Relaxed surfaces of Zr5CN4 (R-3m)

Miller indices refer to the conventional cell with roughly a = 3.3 Å, c = 40.0 Å. A slab's termination, or an adsorbate's site, needn't be the most stable one. Unless it was free, the lattice is the bulk crystal's, which may come from another functional.

A (1 0 -1 10) slab with H added as an adsorbate (8 C, 1 H, 32 N and 40 Zr atoms), relaxed in RPBE with the first 40 atoms held:
81
Lattice="6.5728 0 0 0 16.4027 0 0 0 22.0329" pbc="T T F"
C 0 9.774 6.23
C 3.286 9.774 6.23
N 0 3.229 6.27
N 3.286 3.229 6.27
N 0 6.428 6.29
N 3.286 6.428 6.29
N 0 13.166 6.25
N 3.286 13.166 6.25
N 0 16.374 6.281
N 3.286 16.374 6.281
Zr 1.643 4.842 6.432
Zr 4.93 4.842 6.432
Zr 1.643 8.164 6.382
Zr 4.93 8.164 6.382
Zr 1.643 11.433 6.356
Zr 4.93 11.433 6.356
Zr 1.643 14.741 6.426
Zr 4.93 14.741 6.426
Zr 1.643 1.595 6.458
Zr 4.93 1.595 6.458
N 1.643 4.878 8.532
N 4.93 4.878 8.532
N 1.643 8.131 8.506
N 4.93 8.131 8.506
C 1.643 11.44 8.539
C 4.93 11.44 8.539
N 1.643 14.738 8.535
N 4.93 14.738 8.535
N 1.643 1.593 8.576
N 4.93 1.593 8.576
Zr 0 9.81 8.635
Zr 3.286 9.81 8.635
Zr 0 3.225 8.679
Zr 3.286 3.225 8.679
Zr 0 6.51 8.676
Zr 3.286 6.51 8.676
Zr 0 13.06 8.653
Zr 3.286 13.06 8.653
Zr 0 16.38 8.68
Zr 3.286 16.38 8.68
Zr 1.643 8.127 10.849
Zr 4.93 8.127 10.849
Zr 1.622 1.63 10.874
Zr 4.951 1.63 10.874
Zr 1.62 4.861 10.865
Zr 4.953 4.861 10.865
Zr 1.644 11.458 10.88
Zr 4.928 11.458 10.88
Zr 1.642 14.71 10.895
Zr 4.93 14.71 10.895
N 0 3.24 11
N 3.286 3.238 11.013
N 0 6.513 10.972
N 3.286 6.504 10.97
N 0 9.774 10.994
N 3.286 9.774 10.993
C 0 13.077 10.991
C 3.286 13.078 10.99
N 0 16.395 11.03
N 3.286 16.4 11.026
Zr 3.286 3.264 13.123
Zr 0 6.513 13.09
Zr 3.286 6.521 13.076
Zr 0 9.774 13.104
Zr 3.286 9.775 13.103
Zr 3.286 16.355 13.147
N 1.653 1.674 13.212
N 4.92 1.674 13.212
N 1.648 4.891 13.216
N 4.924 4.891 13.216
N 1.645 8.141 13.249
N 4.928 8.141 13.249
Zr 0 13.088 13.175
Zr 3.286 13.088 13.175
Zr 0 16.356 13.159
N 1.642 11.348 13.277
N 4.931 11.348 13.277
C 1.643 14.741 13.297
C 4.93 14.741 13.297
Zr 0 3.265 13.363
H 0 3.329 15.312

A (1 0 -1 10) slab with H added as an adsorbate (8 C, 1 H, 32 N and 40 Zr atoms), relaxed in RPBE with the first 40 atoms held:
81
Lattice="6.5728 0 0 0 16.4027 0 0 0 22.0329" pbc="T T F"
C 0 9.774 6.23
C 3.286 9.774 6.23
N 0 3.229 6.27
N 3.286 3.229 6.27
N 0 6.428 6.29
N 3.286 6.428 6.29
N 0 13.166 6.25
N 3.286 13.166 6.25
N 0 16.374 6.281
N 3.286 16.374 6.281
Zr 1.643 4.842 6.432
Zr 4.93 4.842 6.432
Zr 1.643 8.164 6.382
Zr 4.93 8.164 6.382
Zr 1.643 11.433 6.356
Zr 4.93 11.433 6.356
Zr 1.643 14.741 6.426
Zr 4.93 14.741 6.426
Zr 1.643 1.595 6.458
Zr 4.93 1.595 6.458
N 1.643 4.878 8.532
N 4.93 4.878 8.532
N 1.643 8.131 8.506
N 4.93 8.131 8.506
C 1.643 11.44 8.539
C 4.93 11.44 8.539
N 1.643 14.738 8.535
N 4.93 14.738 8.535
N 1.643 1.593 8.576
N 4.93 1.593 8.576
Zr 0 9.81 8.635
Zr 3.286 9.81 8.635
Zr 0 3.225 8.679
Zr 3.286 3.225 8.679
Zr 0 6.51 8.676
Zr 3.286 6.51 8.676
Zr 0 13.06 8.653
Zr 3.286 13.06 8.653
Zr 0 16.38 8.68
Zr 3.286 16.38 8.68
Zr 1.643 1.607 10.853
Zr 4.93 1.607 10.853
Zr 1.621 4.917 10.862
Zr 4.952 4.917 10.862
Zr 1.622 8.108 10.862
Zr 4.951 8.108 10.862
Zr 1.642 11.454 10.879
Zr 4.931 11.454 10.879
Zr 1.644 14.705 10.896
Zr 4.928 14.705 10.896
N 0 3.24 11.009
N 3.286 3.254 11.006
N 0 6.522 10.982
N 3.286 6.52 10.982
N 0 9.772 11.004
N 3.286 9.764 11.001
C 0 13.074 10.991
C 3.286 13.073 10.991
N 0 16.391 11.023
N 3.286 16.39 11.023
Zr 0 3.27 13.113
Zr 3.286 3.267 13.099
Zr 3.286 6.517 13.104
Zr 0 9.772 13.115
Zr 3.286 9.78 13.103
Zr 0 16.354 13.148
Zr 3.286 16.355 13.147
N 1.642 1.684 13.241
N 4.931 1.684 13.241
N 1.654 4.877 13.221
N 4.919 4.877 13.221
N 1.654 8.152 13.215
N 4.919 8.152 13.215
Zr 0 13.084 13.176
Zr 3.286 13.085 13.174
Zr 0 6.516 13.322
N 1.644 11.351 13.277
N 4.929 11.351 13.277
C 1.643 14.742 13.297
C 4.93 14.742 13.297
H 0 6.509 15.277

A (1 0 -1 10) slab with OH added as an adsorbate (8 C, 1 H, 32 N, 1 O and 40 Zr atoms), relaxed in RPBE with the first 40 atoms held:
82
Lattice="6.5728 0 0 0 16.4027 0 0 0 22.0329" pbc="T T F"
C 0 9.774 6.23
C 3.286 9.774 6.23
N 0 3.229 6.27
N 3.286 3.229 6.27
N 0 6.428 6.29
N 3.286 6.428 6.29
N 0 13.166 6.25
N 3.286 13.166 6.25
N 0 16.374 6.281
N 3.286 16.374 6.281
Zr 1.643 4.842 6.432
Zr 4.93 4.842 6.432
Zr 1.643 8.164 6.382
Zr 4.93 8.164 6.382
Zr 1.643 11.433 6.356
Zr 4.93 11.433 6.356
Zr 1.643 14.741 6.426
Zr 4.93 14.741 6.426
Zr 1.643 1.595 6.458
Zr 4.93 1.595 6.458
N 1.643 4.878 8.532
N 4.93 4.878 8.532
N 1.643 8.131 8.506
N 4.93 8.131 8.506
C 1.643 11.44 8.539
C 4.93 11.44 8.539
N 1.643 14.738 8.535
N 4.93 14.738 8.535
N 1.643 1.593 8.576
N 4.93 1.593 8.576
Zr 0 9.81 8.635
Zr 3.286 9.81 8.635
Zr 0 3.225 8.679
Zr 3.286 3.225 8.679
Zr 0 6.51 8.676
Zr 3.286 6.51 8.676
Zr 0 13.06 8.653
Zr 3.286 13.06 8.653
Zr 0 16.38 8.68
Zr 3.286 16.38 8.68
Zr 1.644 8.127 10.847
Zr 4.928 8.127 10.848
Zr 1.622 1.629 10.873
Zr 4.954 1.631 10.874
Zr 1.618 4.862 10.86
Zr 4.954 4.863 10.86
Zr 1.645 11.458 10.879
Zr 4.928 11.458 10.879
Zr 1.643 14.709 10.894
Zr 4.93 14.709 10.894
N 0 3.241 11.044
N 3.287 3.238 11.002
N 0 6.514 10.965
N 3.286 6.502 10.972
N 0 9.773 10.992
N 3.286 9.774 10.991
C 0 13.076 10.99
C 3.287 13.078 10.989
N 0.001 16.393 11.024
N 3.287 16.401 11.027
Zr 3.288 3.262 13.105
Zr 3.285 6.52 13.075
Zr 6.571 6.514 13.08
Zr 0 9.773 13.101
Zr 3.286 9.775 13.1
Zr 0.002 16.354 13.149
Zr 3.287 16.355 13.145
N 1.662 1.667 13.203
N 4.917 1.67 13.215
N 1.653 4.891 13.216
N 4.917 4.895 13.207
N 1.643 8.141 13.249
N 4.929 8.141 13.249
Zr 0.001 13.086 13.173
Zr 3.287 13.086 13.173
N 1.642 11.347 13.278
N 4.93 11.348 13.278
C 1.644 14.74 13.298
C 4.931 14.739 13.298
Zr 0.005 3.261 13.454
O 0.011 3.275 15.464
H 6.127 2.903 16.226

A (1 0 -1 10) slab with OH added as an adsorbate (8 C, 1 H, 32 N, 1 O and 40 Zr atoms), relaxed in RPBE with the first 40 atoms held:
82
Lattice="6.5728 0 0 0 16.4027 0 0 0 22.0329" pbc="T T F"
C 0 9.774 6.23
C 3.286 9.774 6.23
N 0 3.229 6.27
N 3.286 3.229 6.27
N 0 6.428 6.29
N 3.286 6.428 6.29
N 0 13.166 6.25
N 3.286 13.166 6.25
N 0 16.374 6.281
N 3.286 16.374 6.281
Zr 1.643 4.842 6.432
Zr 4.93 4.842 6.432
Zr 1.643 8.164 6.382
Zr 4.93 8.164 6.382
Zr 1.643 11.433 6.356
Zr 4.93 11.433 6.356
Zr 1.643 14.741 6.426
Zr 4.93 14.741 6.426
Zr 1.643 1.595 6.458
Zr 4.93 1.595 6.458
N 1.643 4.878 8.532
N 4.93 4.878 8.532
N 1.643 8.131 8.506
N 4.93 8.131 8.506
C 1.643 11.44 8.539
C 4.93 11.44 8.539
N 1.643 14.738 8.535
N 4.93 14.738 8.535
N 1.643 1.593 8.576
N 4.93 1.593 8.576
Zr 0 9.81 8.635
Zr 3.286 9.81 8.635
Zr 0 3.225 8.679
Zr 3.286 3.225 8.679
Zr 0 6.51 8.676
Zr 3.286 6.51 8.676
Zr 0 13.06 8.653
Zr 3.286 13.06 8.653
Zr 0 16.38 8.68
Zr 3.286 16.38 8.68
Zr 1.658 8.138 10.843
Zr 4.913 8.137 10.837
Zr 1.642 1.608 10.855
Zr 4.929 1.608 10.856
Zr 1.666 4.912 10.857
Zr 4.906 4.911 10.855
Zr 1.658 11.444 10.888
Zr 4.915 11.445 10.887
Zr 1.643 14.701 10.9
Zr 4.93 14.701 10.9
N 3.285 3.239 11.006
N 0 3.258 11.002
N 0 6.525 10.955
N 3.285 6.532 11.037
N 0.001 9.773 10.982
C 0 13.066 10.997
C 3.286 13.072 10.998
N -0.001 16.389 11.024
N 3.286 16.389 11.027
N 3.286 9.77 11.056
Zr 3.284 3.291 13.109
Zr 6.571 3.269 13.1
Zr 6.569 6.52 13.057
N 1.533 8.145 13.093
N 5.022 8.147 13.076
Zr 6.571 9.778 13.083
Zr -0.001 16.354 13.148
Zr 3.286 16.356 13.15
N 1.638 1.694 13.244
N 4.933 1.694 13.244
Zr 3.296 6.588 13.237
Zr -0.001 13.086 13.179
Zr 3.285 13.076 13.184
N 1.647 4.908 13.276
N 4.922 4.908 13.271
Zr 3.297 9.723 13.253
N 1.653 11.333 13.302
N 4.918 11.333 13.297
C 1.642 14.74 13.303
C 4.93 14.74 13.303
O 3.355 8.113 15.028
H 2.505 8.116 15.502

A (1 0 -1 10) slab (8 C, 32 N and 40 Zr atoms), relaxed in RPBE with the first 40 atoms held:
80
Lattice="6.5728 0 0 0 16.4027 0 0 0 22.0329" pbc="T T F"
C 0 9.774 6.23
C 3.286 9.774 6.23
N 0 3.229 6.27
N 3.286 3.229 6.27
N 0 6.428 6.29
N 3.286 6.428 6.29
N 0 13.166 6.25
N 3.286 13.166 6.25
N 0 16.374 6.281
N 3.286 16.374 6.281
Zr 1.643 4.842 6.432
Zr 4.93 4.842 6.432
Zr 1.643 8.164 6.382
Zr 4.93 8.164 6.382
Zr 1.643 11.433 6.356
Zr 4.93 11.433 6.356
Zr 1.643 14.741 6.426
Zr 4.93 14.741 6.426
Zr 1.643 1.595 6.458
Zr 4.93 1.595 6.458
N 1.643 4.878 8.532
N 4.93 4.878 8.532
N 1.643 8.131 8.506
N 4.93 8.131 8.506
C 1.643 11.44 8.539
C 4.93 11.44 8.539
N 1.643 14.738 8.535
N 4.93 14.738 8.535
N 1.643 1.593 8.576
N 4.93 1.593 8.576
Zr 0 9.81 8.635
Zr 3.286 9.81 8.635
Zr 0 3.225 8.679
Zr 3.286 3.225 8.679
Zr 0 6.51 8.676
Zr 3.286 6.51 8.676
Zr 0 13.06 8.653
Zr 3.286 13.06 8.653
Zr 0 16.38 8.68
Zr 3.286 16.38 8.68
Zr 1.644 1.603 10.854
Zr 4.93 1.603 10.854
Zr 1.644 4.894 10.85
Zr 4.927 4.894 10.85
Zr 1.643 8.135 10.851
Zr 4.928 8.135 10.851
Zr 1.643 11.456 10.879
Zr 4.93 11.456 10.879
Zr 1.643 14.704 10.896
Zr 4.93 14.704 10.896
N 0 3.237 10.998
N 3.286 3.234 10.997
N 0 6.521 10.955
N 3.286 6.522 10.955
N 0 9.777 10.993
N 3.286 9.779 10.994
C 0 13.075 10.991
C 3.286 13.075 10.991
N 0 16.385 11.025
N 3.286 16.386 11.024
Zr 0 3.268 13.1
Zr 3.286 3.269 13.101
Zr 0 6.517 13.075
Zr 3.287 6.515 13.075
Zr 0.001 9.776 13.103
Zr 3.287 9.777 13.104
Zr 0 16.353 13.15
Zr 3.286 16.354 13.15
N 1.641 1.682 13.246
N 4.932 1.682 13.246
Zr 0 13.084 13.175
Zr 3.286 13.085 13.175
N 1.644 4.887 13.263
N 4.93 4.887 13.263
N 1.645 8.142 13.251
N 4.929 8.142 13.252
N 1.644 11.348 13.283
N 4.93 11.348 13.283
C 1.643 14.741 13.303
C 4.929 14.741 13.303

A (1 0 -1 10) slab with F added as an adsorbate (8 C, 1 F, 32 N and 40 Zr atoms), relaxed in r2SCAN with the first 40 atoms held:
81
Lattice="6.5313 0 0 0 16.2904 0 0 0 21.9928" pbc="T T F"
C 0 9.691 6.235
C 3.266 9.691 6.235
N 0 3.193 6.287
N 3.266 3.193 6.287
N 0 6.368 6.306
N 3.266 6.368 6.306
N 0 13.065 6.268
N 3.266 13.065 6.268
N 0 16.249 6.301
N 3.266 16.249 6.301
Zr 1.633 4.793 6.428
Zr 4.898 4.793 6.428
Zr 1.633 8.092 6.375
Zr 4.898 8.092 6.375
Zr 1.633 11.344 6.351
Zr 4.898 11.344 6.351
Zr 1.633 14.629 6.423
Zr 4.898 14.629 6.423
Zr 1.633 1.57 6.453
Zr 4.898 1.57 6.453
N 1.633 1.57 8.55
N 4.898 1.57 8.55
N 1.633 4.828 8.51
N 4.898 4.828 8.51
N 1.633 8.057 8.484
N 4.898 8.057 8.484
C 1.633 11.349 8.519
C 4.898 11.349 8.519
N 1.633 14.628 8.516
N 4.898 14.628 8.516
Zr 0 9.726 8.621
Zr 3.266 9.726 8.621
Zr 0 12.96 8.641
Zr 3.266 12.96 8.641
Zr 0 3.191 8.672
Zr 3.266 3.191 8.672
Zr 0 6.451 8.665
Zr 3.266 6.451 8.665
Zr 0 16.255 8.675
Zr 3.266 16.255 8.675
Zr 1.612 1.602 10.84
Zr 4.919 1.602 10.84
Zr 1.611 4.815 10.824
Zr 4.92 4.815 10.824
Zr 1.634 8.053 10.811
Zr 4.897 8.053 10.811
Zr 1.634 11.362 10.849
Zr 4.897 11.362 10.849
Zr 1.633 14.599 10.867
Zr 4.898 14.599 10.867
N 0 3.206 11.02
N 3.266 3.202 10.991
N 3.266 6.442 10.961
N 0 6.453 10.954
N 0 9.687 10.973
N 3.266 9.688 10.973
C 0 12.971 10.971
C 3.266 12.972 10.971
N 0 16.269 11.009
N 3.266 16.278 11.01
Zr 0 6.453 13.048
Zr 3.266 6.456 13.045
Zr 3.265 3.224 13.077
Zr 0 9.687 13.065
Zr 3.266 9.688 13.065
Zr 0 12.98 13.139
Zr 3.266 12.98 13.139
Zr 0 16.231 13.122
Zr 3.266 16.232 13.117
N 1.645 1.645 13.155
N 4.886 1.645 13.155
N 1.642 4.844 13.157
N 4.889 4.843 13.157
N 1.634 8.068 13.19
N 4.898 8.068 13.19
N 1.632 11.249 13.22
N 4.899 11.249 13.22
C 1.633 14.624 13.251
C 4.898 14.624 13.251
Zr 0 3.225 13.356
F 0 3.248 15.318

A (1 0 -1 10) slab with F added as an adsorbate (8 C, 1 F, 32 N and 40 Zr atoms), relaxed in r2SCAN with the first 40 atoms held:
81
Lattice="6.5313 0 0 0 16.2904 0 0 0 21.9928" pbc="T T F"
C 0 9.691 6.235
C 3.266 9.691 6.235
N 0 3.193 6.287
N 3.266 3.193 6.287
N 0 6.368 6.306
N 3.266 6.368 6.306
N 0 13.065 6.268
N 3.266 13.065 6.268
N 0 16.249 6.301
N 3.266 16.249 6.301
Zr 1.633 4.793 6.428
Zr 4.898 4.793 6.428
Zr 1.633 8.092 6.375
Zr 4.898 8.092 6.375
Zr 1.633 11.344 6.351
Zr 4.898 11.344 6.351
Zr 1.633 14.629 6.423
Zr 4.898 14.629 6.423
Zr 1.633 1.57 6.453
Zr 4.898 1.57 6.453
N 1.633 1.57 8.55
N 4.898 1.57 8.55
N 1.633 4.828 8.51
N 4.898 4.828 8.51
N 1.633 8.057 8.484
N 4.898 8.057 8.484
C 1.633 11.349 8.519
C 4.898 11.349 8.519
N 1.633 14.628 8.516
N 4.898 14.628 8.516
Zr 0 9.726 8.621
Zr 3.266 9.726 8.621
Zr 0 12.96 8.641
Zr 3.266 12.96 8.641
Zr 0 3.191 8.672
Zr 3.266 3.191 8.672
Zr 0 6.451 8.665
Zr 3.266 6.451 8.665
Zr 0 16.255 8.675
Zr 3.266 16.255 8.675
Zr 1.634 1.586 10.82
Zr 4.897 1.586 10.82
Zr 1.611 4.868 10.821
Zr 4.92 4.868 10.821
Zr 1.613 8.041 10.82
Zr 4.918 8.041 10.82
Zr 1.632 11.359 10.849
Zr 4.899 11.359 10.849
Zr 1.634 14.594 10.867
Zr 4.897 14.594 10.867
N 0 3.205 10.989
N 3.266 3.223 10.997
N 0 6.464 11.008
N 3.266 6.461 10.962
N 0 9.689 10.982
N 3.266 9.678 10.986
C 0 12.971 10.971
C 3.266 12.97 10.972
N 0 16.27 11.006
N 3.266 16.268 11.005
Zr 0 3.236 13.069
Zr 3.266 3.23 13.069
Zr 3.266 6.457 13.057
Zr 0 9.692 13.073
Zr 3.266 9.695 13.07
Zr 0 12.98 13.139
Zr 3.266 12.98 13.138
Zr 0 16.233 13.114
Zr 3.266 16.233 13.114
N 1.633 1.66 13.186
N 4.898 1.66 13.186
N 1.645 4.83 13.158
N 4.886 4.83 13.158
N 1.642 8.083 13.155
N 4.889 8.083 13.155
N 1.633 11.256 13.221
N 4.898 11.256 13.221
Zr 0 6.461 13.326
C 1.632 14.63 13.251
C 4.899 14.63 13.251
F 0 6.443 15.291
